Relaxed structures: amorphous SiO2/HfO2 with an oxide layer of 75% Ta and 25% W

Each slab has the added oxide between SiO2 below and HfO2 above. Learned potentials melted, quenched and relaxed it. DFT then relaxed only its middle, for up to 12 steps.

A slab (Hf24O117Si24Ta6W2), relaxed in r2SCAN:
173
Lattice="10.5 0 0 0 10.5 0 0 0 30" pbc="T T F"
O 4.05 3.231 5.26
O 6.595 4.036 5.333
O 1.349 4.02 5.513
O 7.47 6.649 5.523
O 6.12 1.372 5.67
O 3.249 5.728 5.743
O 5.039 7.69 5.678
Si 5.555 2.891 5.845
O 9.084 4.483 5.931
O 6.96 9.418 5.88
Si 2.902 4.169 5.993
Si 7.578 5.099 6.097
Si 6.583 7.89 6.16
O 8.576 0.774 6.351
Si 0.034 3.964 6.497
Si 3.808 7.034 6.507
Si 7.029 0.372 6.606
O 2.605 8.134 6.617
O 0.534 10.145 6.849
O 0.008 2.388 6.885
Si 9.966 0.881 7.161
O 5.448 2.96 7.451
Si 1.488 8.949 7.503
O 2.979 3.756 7.584
O 6.995 5.216 7.632
O 0.316 5.029 7.689
O 6.71 7.757 7.784
O 4.504 6.445 7.881
O 0.514 7.755 8.059
O 6.599 0.377 8.23
Si 4.164 3.02 8.408
Si 6.077 6.374 8.351
O 2.411 9.719 8.588
O 9.461 0.794 8.691
Si 0.559 6.25 8.699
O 3.743 1.508 8.817
O 2.151 6.064 9.091
Si 3.368 0.071 9.544
O 4.112 4.065 9.657
Si 6.276 0.05 9.788
O 4.808 9.899 9.765
O 6.194 6.365 9.935
O 10.198 6.228 10.036
Si 2.829 4.988 10.086
Si 9.605 1.378 10.187
O 8.62 2.677 10.216
O 1.611 4.017 10.491
O 7.157 9.425 10.538
O 0.626 1.73 10.589
O 6.399 1.408 10.717
O 6.302 3.995 10.891
O 2.656 10.386 11.012
Si 7.264 2.73 11.147
O 9.15 0.331 11.334
Si 6.461 5.556 11.3
O 9.25 8.174 11.327
O 3.253 5.759 11.419
Si 10.44 7.121 11.384
O 1.298 8.026 11.359
Si 1.206 2.897 11.55
Si 8.36 9.447 11.609
O 7.965 5.658 11.873
Si 2.396 9.076 11.946
O 3.786 8.253 12.138
O 5.548 6.274 12.438
O 2.501 2.499 12.452
Si 3.986 6.679 12.491
O 7.9 3.055 12.618
O 0.083 3.394 12.59
O 10.379 6.069 12.603
Ta 9.118 4.569 12.918
O 7.99 9.335 13.191
O 4.619 3.892 13.444
O 1.887 9.578 13.41
O 4.594 1.251 13.942
O 3.271 6.466 13.941
W 3.516 2.732 14.001
O 8.772 4.918 14.698
O 1.843 1.507 14.857
O 10.099 10.263 14.882
Ta 8.412 9.584 15.032
O 2.529 4.166 15.062
Ta 1.589 10.249 15.146
O 7.114 0.36 15.183
O 6.497 3.053 15.343
O 0.364 6.337 15.442
Ta 2.378 6.306 15.594
O 8.37 7.67 15.55
Hf 5.246 0.799 15.825
O 2.147 8.141 15.896
O 3.443 10.225 15.879
O 3.984 2.388 16.061
Ta 9.161 6.119 16.165
O 8.848 3.476 16.837
O 7.21 5.486 16.85
O 4.037 6.679 16.77
O 5.513 9.401 16.846
Hf 2.432 3.293 16.915
W 6.856 3.568 16.939
O 0.734 2.339 17.143
O 1.74 5.22 17.139
O 0.957 9.937 17.129
O 8.554 9.669 17.183
Hf 3.506 8.83 17.397
O 6.359 1.716 17.513
O 5.21 4.195 17.563
Si 9.867 2.749 17.863
Hf 5.529 6.145 18.091
O 9.75 6.312 18.066
Hf 6.916 9.159 18.212
O 9.179 1.403 18.493
Ta 10.245 10.271 18.5
O 3.537 10.451 18.599
O 7.245 7.271 18.738
O 2.602 3.85 18.9
O 2.193 7.296 18.922
O 4.801 8.015 18.938
O 7.426 3.604 18.993
O 10.261 3.719 19.11
Hf 1.22 5.483 19.125
Hf 6.64 1.729 19.574
O 9.517 8.905 19.607
O 1.011 0.385 19.679
O 6.803 10.273 19.768
O 4.784 5.586 19.888
Hf 8.932 7.034 19.916
O 4.826 2.146 20.175
Hf 2.916 0.513 20.347
Hf 3.529 7.343 20.411
Hf 3.757 3.827 20.524
Hf 8.77 4.018 20.523
O 10.263 5.722 20.541
O 2.439 5.601 20.911
O 7.714 5.671 20.905
O 2.397 2.354 21.042
O 2.728 9.128 20.999
O 7.835 2.29 21.052
O 3.685 0.462 22.62
O 8.933 0.463 22.613
O 3.682 3.959 22.621
O 8.932 3.96 22.615
O 3.68 7.457 22.614
O 8.929 7.458 22.609
O 1.155 0.462 22.814
O 6.402 0.458 22.811
O 1.152 3.96 22.814
O 6.401 3.957 22.813
O 1.149 7.46 22.803
O 6.4 7.459 22.803
Hf 2.269 2.211 23.105
Hf 7.517 2.209 23.098
Hf 2.266 5.711 23.098
Hf 7.516 5.709 23.092
Hf 2.266 9.209 23.096
Hf 7.516 9.208 23.09
Hf 4.93 0.456 24.205
Hf 10.179 0.458 24.201
Hf 4.93 3.958 24.206
Hf 10.177 3.959 24.203
Hf 4.929 7.457 24.198
Hf 10.177 7.459 24.195
O 0.823 2.21 24.628
O 3.631 2.212 24.584
O 6.074 2.206 24.624
O 8.88 2.211 24.575
O 0.821 5.712 24.622
O 3.63 5.712 24.576
O 6.074 5.71 24.62
O 8.879 5.714 24.571
O 0.824 9.206 24.62
O 3.632 9.207 24.57
O 6.075 9.205 24.62
O 8.881 9.21 24.566

A slab (Hf24O117Si24Ta6W2), relaxed in r2SCAN:
173
Lattice="10.5 0 0 0 10.5 0 0 0 30" pbc="T T F"
O 5.556 5.339 5.258
O 2.915 6.08 5.285
O 3.831 10.454 5.298
O 4.749 7.971 5.379
O 6.627 9.704 5.401
O 1.243 9.675 5.532
O 7.293 3.114 5.81
Si 4.431 6.442 5.763
O 9.223 9.119 5.8
Si 5.069 9.499 5.837
O 1.045 4.351 5.919
O 0.517 7.113 5.917
Si 2.395 0.167 6.096
O 1.891 1.73 6.15
O 9.864 2.401 6.222
Si 1.555 5.878 6.174
Si 6.113 4.17 6.256
Si 0.204 8.68 6.309
Si 7.862 9.688 6.478
Si 0.844 2.901 6.655
O 4.822 3.277 6.729
Si 8.362 2.306 6.788
O 8.015 0.734 6.967
O 4.457 6.346 7.378
O 5.171 9.845 7.436
O 6.718 4.893 7.595
O 2.683 10.059 7.582
O 7.599 8.615 7.693
O 1.917 5.953 7.756
O 0.293 8.938 7.916
Si 4.509 2.993 8.308
O 8.348 3.036 8.258
O 0.941 3.118 8.268
Si 3.371 5.82 8.44
Si 4.021 10.445 8.418
O 3.85 1.557 8.507
Si 7.117 3.914 8.839
O 3.652 4.265 8.858
O 5.894 2.898 9.119
Si 7.883 8.53 9.299
O 9.839 4.958 9.625
O 3.493 6.855 9.643
O 7.988 6.948 9.56
Si 0.367 9.046 9.57
Si 0.683 4.015 9.662
O 9.291 9.021 9.927
O 3.752 9.872 9.919
O 0.76 0.04 10.104
O 6.736 9.36 10.102
O 7.373 4.63 10.203
O 1.672 5.149 10.341
Si 8.583 5.693 10.341
O 1.225 7.852 10.42
O 0.691 2.771 10.68
Si 2.32 6.603 10.729
Si 0.873 1.252 11.205
Si 3.735 0.098 11.397
O 5.223 0.777 11.367
O 7.837 0.86 11.394
Si 6.585 10.357 11.39
O 2.445 1.06 11.665
O 8.568 5.854 11.946
O 3.253 6.306 12.061
O 8.211 3.291 12.325
O 10.184 1.262 12.356
O 5.953 5.047 12.411
Si 8.606 1.722 12.527
Si 7.571 4.76 12.684
O 6.472 9.461 12.74
O 3.788 9.562 12.662
Si 4.597 5.855 12.935
O 5.197 7.212 13.554
O 7.965 1.37 13.985
Ta 5.075 9.037 13.98
O 4.02 5.011 14.184
O 7.9 4.983 14.254
O 5.632 0.056 15.03
O 5.579 3.038 15.147
O 3.429 8.779 15.286
O 10.294 5.254 15.384
Ta 6.845 1.689 15.504
O 6.124 8.232 15.839
O 2.865 1.74 15.881
Ta 4.489 4.594 15.967
Ta 8.51 4.769 16.014
O 2.424 4.514 16.215
O 8.043 2.953 16.296
O 6.431 5.085 16.348
O 1.448 7.137 16.472
O 1.084 9.866 16.526
W 2.319 8.722 16.727
O 7.692 0.243 16.76
Ta 0.912 5.276 16.888
O 5.458 1.388 17.039
O 4.366 6.269 16.974
O 8.463 6.417 17.045
Hf 6.407 6.906 17.204
Hf 5.882 9.848 17.156
W 3.608 1.517 17.387
O 4.24 3.431 17.522
O 9.996 4.013 17.535
O 3.712 10.14 17.48
O 7.718 8.456 18.321
O 2.308 2.141 18.648
O 5.295 8.104 18.562
O 2.437 8.3 18.631
O 0.355 6.081 18.716
Hf 8.54 10.48 18.769
O 7.653 1.879 18.868
O 2.65 5.127 18.945
O 6.325 10.375 19.013
O 5.235 5.19 19.202
O 8.147 5.161 19.191
Hf 9.04 7.089 19.153
O 10.088 1.409 19.332
Hf 8.974 3.27 19.275
Hf 3.855 6.831 19.276
O 10.065 8.964 19.268
O 4.63 1.859 19.39
Ta 3.919 3.623 19.539
Hf 1.227 1.831 20.4
Hf 1.187 8.586 20.396
Hf 6.361 1.502 20.475
Hf 1.206 5.33 20.502
Hf 6.326 8.826 20.455
Hf 6.69 5.188 20.641
O 7.587 7.122 20.62
O 7.909 10.353 20.726
O 1.642 10.458 20.705
O 7.588 3.353 20.844
O 2.454 3.525 20.831
O 10.393 3.612 20.773
O 2.412 6.953 20.773
O 10.308 6.938 20.969
O 5.018 7.113 20.952
O 5.106 3.61 21.053
O 5.134 10.393 21.109
O 0.94 1.743 22.637
O 6.19 1.743 22.635
O 0.942 5.243 22.639
O 6.191 5.244 22.636
O 0.945 8.738 22.641
O 6.192 8.741 22.637
O 8.913 1.742 22.829
O 3.664 1.751 22.83
O 8.914 5.246 22.833
O 3.662 5.253 22.832
O 3.664 8.748 22.832
O 8.916 8.742 22.832
Hf 4.779 3.502 23.118
Hf 10.029 3.494 23.119
Hf 4.781 7 23.121
Hf 10.033 6.994 23.124
Hf 4.779 10.499 23.118
Hf 10.03 10.493 23.119
Hf 2.193 1.749 24.221
Hf 7.441 1.742 24.219
Hf 2.193 5.25 24.224
Hf 7.444 5.244 24.221
Hf 2.196 8.747 24.225
Hf 7.445 8.742 24.221
O 0.898 -0.001 24.594
O 3.34 0.001 24.643
O 0.897 3.499 24.594
O 3.34 3.501 24.645
O 6.147 3.497 24.593
O 8.589 3.491 24.642
O 0.902 6.994 24.6
O 6.152 6.995 24.595
O 8.594 6.995 24.649
O 6.146 10.497 24.593
O 8.589 10.493 24.643
O 3.345 7.001 24.651

A slab (Hf24O117Si24Ta6W2), relaxed in r2SCAN:
173
Lattice="10.5 0 0 0 10.5 0 0 0 30" pbc="T T F"
O 7.792 6.409 5.27
O 9.318 0.576 5.384
O 6.5 4.325 5.423
O 5.131 6.697 5.378
O 0.735 9.336 5.408
O 4.4 3.028 5.46
O 9.634 3.344 5.554
O 1.735 3.892 5.645
O 7.236 1.981 5.709
O 2.828 7.731 5.667
Si 6.416 5.857 5.845
O 10.344 5.91 5.761
Si 8.843 1.992 6.044
Si 5.953 2.95 6.025
O 9.013 8.357 6.024
Si 9.833 9.723 6.12
Si 0.259 4.372 6.165
Si 9.035 6.769 6.226
Si 2.049 9.017 6.265
Si 3.193 3.701 6.373
O 2.794 10.474 6.373
Si 3.943 6.858 6.481
O 3.531 5.275 6.854
O 3.059 2.506 7.496
O 6.294 5.914 7.474
O 9.304 1.963 7.613
O 5.747 2.725 7.614
Si 2.815 0.906 7.725
O 4.352 7.884 7.717
O 1.593 8.544 7.748
O 9.842 10.011 7.72
O 0.318 4.396 7.792
O 8.743 6.346 7.798
Si 10.226 0.905 8.447
O 1.346 0.961 8.416
O 3.918 0.04 8.611
Si 7.461 5.685 8.576
O 7.516 4.09 8.893
Si 4.323 8.971 8.928
Si 6.231 3.113 9.083
O 1.537 6.417 9.114
Si 0.673 5.061 9.199
Si 1.728 8.006 9.282
O 5.736 8.915 9.664
O 6.579 1.774 9.909
O 5.054 3.876 9.916
O 3.185 8.356 9.893
O 9.792 0.988 9.992
O 1.566 3.962 9.988
O 7.115 6.414 9.955
O 9.877 5.421 10.121
O 0.79 8.657 10.429
O 8.038 9.602 10.598
Si 6.541 9.165 11.034
Si 8.997 0.269 11.192
Si 6.49 1.468 11.514
Si 4.893 4.017 11.535
Si 1.775 3.893 11.58
Si 6.941 6.275 11.565
Si 9.842 5.744 11.724
O 5.862 10.478 11.757
O 3.333 4.212 11.943
O 8.054 1.349 11.981
O 5.691 5.344 12.001
O 6.626 7.83 11.975
Si 0.366 8.647 12.007
O 1.499 2.387 12.121
O 10.028 7.284 12.143
O 5.594 2.662 12.172
O 8.278 5.527 12.154
O 10.023 10.023 12.194
O 0.651 4.894 12.274
O 1.399 8.599 13.278
O 9.955 2.794 13.936
Ta 1.27 1.981 13.964
O 3.224 1.593 14.211
O 0.706 0.341 14.529
O 5.633 9.797 14.714
O 9.497 5.591 14.964
O 6.867 7.18 15.054
Ta 1.261 9.052 15.166
O 1.435 3.298 15.341
O 9.853 8.359 15.396
O 2.973 9.707 15.448
Ta 4.364 0.733 15.46
Ta 9.679 3.76 15.529
O 5.65 2.016 15.905
O 7.919 3.674 15.997
Ta 8.727 7.041 15.974
W 5.944 8.498 16.014
O 1.864 7.411 16.124
O 9.806 1.779 16.425
O 4.663 7.428 16.757
O 3.203 1.479 17.007
O 7.416 8.556 17.007
O 3.105 5.028 17.133
O 5.031 10.015 17.091
O 0.659 10.061 17.145
Hf 2.067 3.296 17.268
O 0.137 4.08 17.262
Hf 6.633 2.964 17.406
O 9.308 6.33 17.537
Ta 2.929 6.85 17.558
W 10.107 0.82 17.884
O 5.95 4.642 18.124
O 8.65 10.28 18.203
O 8.248 2.43 18.456
Hf 3.637 10.494 18.502
O 1.132 1.85 18.57
O 2.774 8.738 18.574
O 1.358 6.709 18.732
O 5.288 2.21 18.886
Hf 10.467 5.197 19.009
O 1.786 4.143 19.193
O 4.111 6.48 19.407
O 8.644 7.933 19.471
O 8.627 4.802 19.811
O 5.126 9.952 19.769
Hf 5.183 4.717 19.89
O 9.819 0.97 19.994
O 3.192 1.058 20.224
Hf 8.579 9.82 20.181
Hf 8.54 2.663 20.39
Hf 1.8 2.583 20.47
Hf 1.4 7.827 20.462
Hf 5.083 7.993 20.485
O 6.314 6.216 20.623
O 7.274 0.902 20.684
Hf 5.343 1.441 20.666
O 10.492 6.358 20.774
Hf 8.343 6.596 20.758
O 6.591 3.428 20.967
O 10.438 3.408 20.961
O 3.582 3.601 20.983
O 10.472 9.088 20.989
O 3.255 8.532 21.119
O 6.953 8.716 21.115
O 1.617 7.562 22.65
O 5.117 7.563 22.65
O 1.617 2.31 22.658
O 5.114 2.311 22.658
O 8.615 2.312 22.659
O 8.618 7.562 22.651
O 1.617 4.837 22.848
O 5.114 4.837 22.845
O 8.616 4.838 22.847
O 1.617 10.089 22.847
O 5.122 10.09 22.846
O 8.62 10.091 22.844
Hf 3.365 3.72 23.14
Hf 6.864 3.723 23.137
Hf 10.365 3.722 23.139
Hf 3.369 8.974 23.13
Hf 6.87 8.974 23.131
Hf 10.367 8.973 23.133
Hf 1.617 1.057 24.241
Hf 5.119 1.057 24.24
Hf 8.619 1.058 24.241
Hf 1.618 6.309 24.235
Hf 5.116 6.31 24.233
Hf 8.617 6.31 24.235
O 3.365 2.35 24.616
O 6.862 2.354 24.613
O 10.369 2.353 24.613
O 3.365 7.603 24.603
O 6.867 7.605 24.605
O 10.37 7.603 24.607
O 3.367 5.16 24.665
O 6.865 5.164 24.659
O 10.366 5.162 24.662
O 3.37 10.408 24.66
O 6.872 10.411 24.662
O 10.365 10.409 24.665

A slab (Hf24O117Si24Ta6W2), relaxed in r2SCAN:
173
Lattice="10.5 0 0 0 10.5 0 0 0 30" pbc="T T F"
O 3.676 7.601 5.258
O 3.082 10.198 5.391
O 2.661 4.949 5.548
O 5.307 5.463 5.473
O 2.122 2.226 5.554
O 0.123 4.007 5.749
O 5.762 9.239 5.764
Si 3.829 6.07 5.855
Si 4.127 9.036 5.937
O 0.396 0.261 5.982
O 7.866 4.524 6.006
O 7.292 7.121 5.998
Si 1.979 0.696 6.13
O 8.884 2.026 6.107
Si 1.704 3.715 6.111
O 8.358 9.813 6.061
Si 9.169 3.607 6.432
Si 6.698 5.622 6.354
Si 7.172 8.71 6.43
Si 9.377 0.523 6.56
O 3.804 6.419 7.438
O 4.008 9.13 7.553
O 2.336 0.606 7.725
O 1.901 3.538 7.713
O 6.119 5.39 7.905
O 9.402 3.874 8.017
O 7.287 8.563 8.064
O 9.405 0.626 8.187
O 8.967 6.445 8.3
Si 3.455 10.267 8.549
Si 4.685 5.792 8.629
Si 9.754 5.168 8.922
O 0.86 5.498 8.974
Si 8.414 7.812 8.975
O 4.608 0.813 9.071
Si 2.027 4.334 9.088
O 3.602 4.698 9.214
O 9.682 8.781 9.203
O 6.893 2.122 9.489
Si 9.741 10.351 9.559
O 4.807 6.746 9.936
O 2.914 9.554 9.904
Si 5.442 1.648 10.141
O 0.632 0.123 10.283
O 1.611 3.338 10.283
O 9.356 4.779 10.41
O 7.821 7.539 10.42
O 8.681 0.362 10.662
O 4.736 2.909 10.838
Si 7.61 1.521 10.855
Si 1.985 10.234 11.053
O 6.202 0.843 11.374
O 2.602 1.164 11.481
Si 4.591 6.695 11.57
Si 1.913 2.612 11.689
O 8.142 2.791 11.718
Si 8.483 4.368 11.672
O 7.245 5.376 11.74
Si 7.326 7.004 11.834
O 4.711 5.196 12.115
O 5.848 7.544 12.11
Si 4.499 3.626 12.281
O 3.271 7.31 12.264
O 1.837 9.351 12.394
O 0.544 2.535 12.548
O 2.923 3.48 12.571
O 9.351 4.729 12.997
O 8.335 7.464 13.005
Si 2.78 8.421 13.358
O 5.348 2.979 13.5
Ta 10.318 3.514 14.006
O 3.965 9.143 14.155
O 6.086 0.343 14.44
Si 7.984 7.986 14.495
O 1.896 7.79 14.619
O 6.428 8.241 14.615
O 9.243 2.15 14.669
O 1.399 4.284 14.669
O 9 9.281 14.715
O 0.997 0.36 14.768
Ta 5.316 1.856 15.12
O 3.333 2.586 15.153
O 8.409 6.918 15.634
Ta 5.264 9.417 15.646
W 10.287 10.135 15.716
O 9.527 4.373 15.777
O 6.714 2.475 16.187
W 2.514 3.802 16.167
O 3.01 5.676 16.183
O 4.516 0.595 16.32
Hf 8.63 2.726 16.535
Ta 2.137 7.305 16.463
O 0.464 6.392 16.726
O 9.563 0.843 16.776
O 3.749 8.455 16.841
O 0.617 8.987 16.877
Ta 9.141 5.903 17.034
O 6.649 9.187 16.977
O 1.076 3.201 17.072
O 3.808 3.568 17.44
O 7.745 4.54 17.5
O 8.837 7.36 18.416
O 2.068 7.483 18.575
O 9.005 2.517 18.659
O 9.794 5.099 18.799
O 5.537 7.56 18.863
Hf 7.188 8.819 18.913
O 5.491 2.361 18.999
O 2.2 4.76 19.046
O 9.096 9.921 18.96
O 2.066 10.003 18.971
O 5.454 10.077 18.998
O 2.251 2.316 19.115
O 5.451 4.805 19.143
Hf 3.845 8.764 19.069
Hf 0.369 8.866 19.103
Hf 0.497 3.473 19.213
Hf 7.125 3.556 19.22
Ta 3.853 3.477 19.425
Hf 9.035 0.871 20.404
Hf 2.047 6.17 20.42
Hf 9.104 6.197 20.4
Hf 5.583 6.301 20.441
Hf 2.11 0.848 20.488
Hf 5.593 0.881 20.472
O 7.401 7.322 20.526
O 0.294 7.352 20.466
O 0.255 1.985 20.567
O 7.378 2.032 20.611
O 3.744 7.324 20.574
O 3.887 2.088 20.845
O 7.494 4.777 20.788
O 7.304 10.016 20.821
O 0.389 4.746 20.938
O 3.784 4.773 20.947
O 0.349 9.998 20.868
O 3.8 10.017 20.885
O 5.594 0.662 22.549
O 2.094 0.659 22.554
O 9.085 0.661 22.551
O 2.096 5.911 22.559
O 5.598 5.914 22.561
O 9.087 5.912 22.562
O 2.098 3.382 22.747
O 5.595 3.385 22.753
O 9.093 3.385 22.75
O 2.097 8.632 22.75
O 5.599 8.631 22.753
O 9.096 8.632 22.75
Hf 0.346 4.499 23.039
Hf 3.847 4.498 23.041
Hf 7.344 4.502 23.044
Hf 0.345 9.747 23.036
Hf 3.849 9.746 23.034
Hf 7.346 9.748 23.034
Hf 2.096 1.909 24.137
Hf 5.594 1.908 24.137
Hf 9.092 1.911 24.136
Hf 2.097 7.162 24.142
Hf 5.598 7.161 24.147
Hf 9.095 7.162 24.146
O 0.338 0.614 24.507
O 3.848 0.612 24.507
O 7.341 0.615 24.508
O 0.347 5.865 24.514
O 3.846 5.864 24.516
O 7.343 5.865 24.524
O 0.347 3.055 24.56
O 3.843 3.054 24.567
O 7.344 3.057 24.567
O 0.347 8.307 24.565
O 3.847 8.306 24.564
O 7.349 8.31 24.569

A slab (Hf24O117Si24Ta6W2), relaxed in r2SCAN:
173
Lattice="10.5 0 0 0 10.5 0 0 0 30" pbc="T T F"
O 2.317 4.683 5.169
O 10.159 4.002 5.331
O 4.77 3.497 5.362
O 4.715 6.122 5.439
O 7.372 3.883 5.721
Si 3.841 4.795 5.761
O 1.594 2.268 5.943
Si 1.159 3.825 5.957
O 6.919 7.622 5.973
O 6.469 1.469 6.194
Si 6.066 3.047 6.245
O 2.811 0.039 6.315
Si 8.874 3.632 6.283
O 8.157 9.908 6.316
Si 5.41 7.195 6.449
O 4.389 8.449 6.517
O 8.982 2.022 6.576
O 9.612 7.793 6.73
Si 7.846 0.887 6.872
Si 8.081 8.376 6.857
Si 2.26 1.358 7.091
Si 3.17 9.232 7.208
O 3.602 4.779 7.36
O 1.856 8.238 7.375
O 1.033 4.197 7.544
O 8.996 4.578 7.605
O 5.712 3.369 7.817
O 3.384 2.216 7.904
Si 0.318 7.854 7.85
O 5.585 6.609 7.964
O 1.217 0.791 8.194
Si 4.162 3.597 8.303
O 7.567 8.204 8.416
O 7.768 0.681 8.457
Si 10.361 4.846 8.458
O 0.245 6.421 8.624
O 3.718 9.927 8.585
O 10.392 9.069 8.827
Si 6.745 6.934 9.106
Si 0.587 10.419 9.414
O 5.59 1.432 9.544
O 7.626 5.632 9.477
Si 4.52 0.227 9.695
Si 7.197 1.452 9.74
O 7.637 2.99 9.87
O 3.887 4.065 9.861
O 9.897 4.359 9.941
O 10.142 1.029 10.123
Si 8.286 4.411 10.327
O 5.435 9.621 10.377
O 3.357 0.871 10.569
O 6.19 7.277 10.599
O 1.412 9.755 10.665
O 7.796 0.605 11.01
Si 9.318 0.955 11.518
Si 3.62 4.141 11.476
Si 5.615 8.493 11.473
O 7.974 4.575 11.915
O 2.077 4.418 12.025
Si 3.529 1.208 12.127
O 4.008 2.724 12.129
O 4.199 8.154 12.187
O 9.233 2.338 12.311
O 4.518 5.199 12.319
Si 1.169 10.009 12.252
O 10.079 10.343 12.448
O 6.605 9.137 12.643
O 4.75 0.375 12.746
O 2.107 0.759 12.745
O 1.64 8.72 13.12
O 6.826 1.657 13.182
Ta 7.834 3.225 13.331
Si 6.221 0.152 13.353
W 1.495 4.279 13.846
O 10.418 5.29 13.934
Ta 3.292 8.13 13.861
O 0.875 2.724 13.961
O 2.688 6.298 14.148
O 6.312 4.302 14.223
Ta 4.725 5.223 14.251
O 5.234 7.11 14.344
O 3.363 3.775 14.374
O 8.456 6.985 14.505
O 3.684 9.817 14.686
O 6.572 10.195 14.834
O 8.702 3.088 14.92
Hf 6.974 8.233 15.032
Si 9.673 6.171 15.16
O 1.537 4.58 15.826
O 0.451 6.991 15.801
O 3.057 7.997 15.96
O 8.744 9.039 16.079
O 2.637 1.415 16.29
O 3.932 5.362 16.258
O 9.123 5.256 16.373
Ta 2.191 6.388 16.363
O 1.104 9.687 16.439
Ta 3.141 10.138 16.499
O 9.496 1.159 16.613
Hf 3.167 3.3 16.648
O 6.168 8.01 16.749
O 5.014 2.813 16.843
Hf 9.133 3.354 16.889
W 9.91 10.003 16.977
O 4.957 0.105 17.07
O 0.354 3.127 17.712
O 7.713 2.639 18.145
Hf 5.852 1.675 18.197
O 2.015 6.516 18.27
Hf 5.558 8.928 18.35
O 3.415 9.213 18.264
O 2.779 3.274 18.668
O 9.57 9.723 18.728
O 1.549 0.393 18.833
O 6.909 10.362 18.77
O 6.467 7.08 19.165
Hf 0.907 2.143 19.315
O 8.873 4.858 19.346
O 4.427 1.132 19.612
O 5.779 3.257 19.62
O 10.133 7.226 19.73
Ta 1.374 6.808 20.017
O 9.58 1.792 20.063
Hf 7.815 3.363 20.108
Hf 8.246 6.649 20.09
Hf 3.041 10.235 20.069
Hf 3.899 3.217 20.306
O 4.054 5.244 20.272
O 4.648 8.601 20.282
Hf 8.351 10.479 20.25
Hf 5.168 6.717 20.679
O 1.494 5.166 20.818
O 1.954 8.492 20.764
O 7.687 8.616 20.843
O 7.198 1.493 20.869
O 2.263 1.754 20.855
O 6.944 5.268 20.923
O 3.335 3.366 22.446
O 8.585 3.363 22.449
O 3.33 6.873 22.444
O 8.582 6.862 22.448
O 3.337 10.364 22.441
O 8.588 10.357 22.449
O 0.809 3.366 22.637
O 6.062 3.364 22.643
O 0.806 6.866 22.637
O 6.057 6.864 22.64
O 0.811 10.365 22.636
O 6.062 10.364 22.642
Hf 1.927 1.615 22.927
Hf 7.177 1.613 22.935
Hf 1.923 5.117 22.928
Hf 7.174 5.116 22.933
Hf 1.926 8.616 22.925
Hf 7.175 8.614 22.933
Hf 4.59 3.363 24.03
Hf 9.842 3.363 24.03
Hf 4.587 6.865 24.028
Hf 9.84 6.864 24.029
Hf 4.59 10.363 24.027
Hf 9.845 10.361 24.029
O 3.298 1.616 24.398
O 8.551 1.616 24.404
O 3.295 5.119 24.399
O 8.548 5.116 24.403
O 3.297 8.62 24.399
O 8.548 8.613 24.406
O 0.491 1.613 24.45
O 5.739 1.613 24.456
O 0.488 5.115 24.453
O 5.735 5.114 24.456
O 0.49 8.614 24.452
O 5.738 8.612 24.455
